Relaxed structures: Pca21 HfO2(100) on Pnma GeS(001)

3 cells of HfO2(100) on 2 of GeS(001), with [011] along [010]; the film is strained by +1.4% and −1.4% in the plane and +0.2% along its normal. The learned potential PET-MAD placed the film on the substrate, for up to three pairs of terminations. DFT then relaxed up to 6 Å on each side of the interface, with the rest of the substrate held and the rest of the film rigid, and the same atoms of each slab alone.

The strained slab of Pca21 HfO2(100) alone (42 Hf and 84 O atoms), relaxed in r2SCAN+rVV10:
126
Lattice="-7.2042 0 0 -3.6021 -10.5188 0 0 0 32" pbc="T T F"
O -6.284 -2.573 7.043
O -5.043 -9.4 7.145
O -8.657 -9.898 7.214
O -6.24 -6.135 7.199
O -2.748 -7.105 7.332
O -2.715 -1.673 7.452
Hf -6.776 -10.043 7.909
Hf -3.216 -9.309 8.024
Hf -8.124 -6.405 8.03
Hf -4.631 -2.517 8.091
Hf -7.992 -2.427 8.134
Hf -4.575 -6.262 8.189
O -8.257 -4.418 8.575
O -3.952 -4.346 8.583
O -7.285 -8.039 8.793
O -7.258 -0.654 8.779
O -4.242 -7.911 9.394
O -4.278 -1.074 9.456
O -6.22 -2.808 9.62
O -5.972 -9.888 9.748
O -2.202 -6.268 9.723
O -5.821 -5.995 9.916
O -9.459 -9.458 9.966
O -1.906 -2.472 9.986
Hf -2.424 -4.399 10.444
Hf -6.15 -8.042 10.592
Hf -6.165 -0.892 10.593
Hf -2.676 -7.807 11.021
Hf -6.122 -4.34 11.005
Hf -2.699 -0.883 11.009
O -4.165 -3.796 11.38
O -7.831 -7.391 11.529
O -0.651 -0.376 11.548
O -8.078 -4.319 11.813
O -4.556 -7.766 12.007
O -4.568 -0.759 12.023
O -6.308 -9.573 12.241
O -2.71 -6.004 12.25
O -6.279 -2.58 12.254
O -9.636 -9.052 12.729
O -6.034 -5.546 12.729
O -2.432 -2.039 12.729
Hf -4.448 -9.632 13.241
Hf -8.05 -6.125 13.241
Hf -4.448 -2.619 13.241
Hf -7.916 -9.747 13.582
Hf -4.314 -6.241 13.582
Hf -7.916 -2.735 13.582
O -7.328 -7.792 14.123
O -3.726 -4.285 14.123
O -7.328 -0.779 14.123
O -4.241 -8.08 14.647
O -7.843 -4.574 14.647
O -4.241 -1.068 14.647
O -6.042 -9.834 14.803
O -2.44 -6.328 14.803
O -6.042 -2.821 14.803
O -9.129 -9.545 15.328
O -5.527 -6.038 15.328
O -1.925 -2.532 15.328
Hf -6.114 -7.995 15.867
Hf -2.512 -4.489 15.867
Hf -6.114 -0.982 15.867
Hf -9.851 -7.879 16.209
Hf -6.248 -4.372 16.209
Hf -2.646 -0.866 16.209
O -7.834 -7.3 16.721
O -4.231 -3.793 16.721
O -0.629 -0.287 16.721
O -4.517 -7.792 17.253
O -8.119 -4.286 17.253
O -4.517 -0.78 17.253
O -6.316 -9.546 17.43
O -2.714 -6.04 17.43
O -6.316 -2.534 17.43
O -9.636 -9.052 17.962
O -6.034 -5.546 17.962
O -2.432 -2.039 17.962
Hf -4.448 -9.632 18.474
Hf -8.05 -6.125 18.474
Hf -4.448 -2.619 18.474
Hf -7.916 -9.747 18.815
Hf -4.314 -6.241 18.815
Hf -7.916 -2.735 18.815
O -7.328 -7.792 19.356
O -3.726 -4.285 19.356
O -7.328 -0.779 19.356
O -4.235 -8.069 19.828
O -7.837 -4.563 19.828
O -4.235 -1.057 19.828
O -6.048 -9.817 20.128
O -2.446 -6.311 20.128
O -6.048 -2.805 20.128
O -9.184 -9.563 20.54
O -5.582 -6.057 20.54
O -1.98 -2.551 20.54
Hf -6.11 -7.966 21.14
Hf -2.508 -4.46 21.14
Hf -6.11 -0.954 21.14
Hf -9.826 -7.895 21.448
Hf -6.224 -4.389 21.448
Hf -2.622 -0.883 21.448
O -7.859 -7.51 22.051
O -4.257 -4.004 22.051
O -0.655 -0.498 22.051
O -4.457 -7.852 22.371
O -8.06 -4.345 22.371
O -4.457 -0.839 22.371
O -6.239 -9.632 22.914
O -2.637 -6.125 22.914
O -6.239 -2.619 22.914
O -9.702 -9.314 23.164
O -6.1 -5.807 23.164
O -2.498 -2.301 23.164
Hf -4.367 -9.623 23.849
Hf -7.969 -6.117 23.849
Hf -4.367 -2.611 23.849
Hf -7.956 -9.714 24
Hf -4.354 -6.208 24
Hf -7.956 -2.702 24
O -7.868 -7.865 24.801
O -4.266 -4.359 24.801
O -0.663 -0.853 24.801
O -4.421 -7.929 24.965
O -8.023 -4.423 24.965
O -4.421 -0.917 24.965
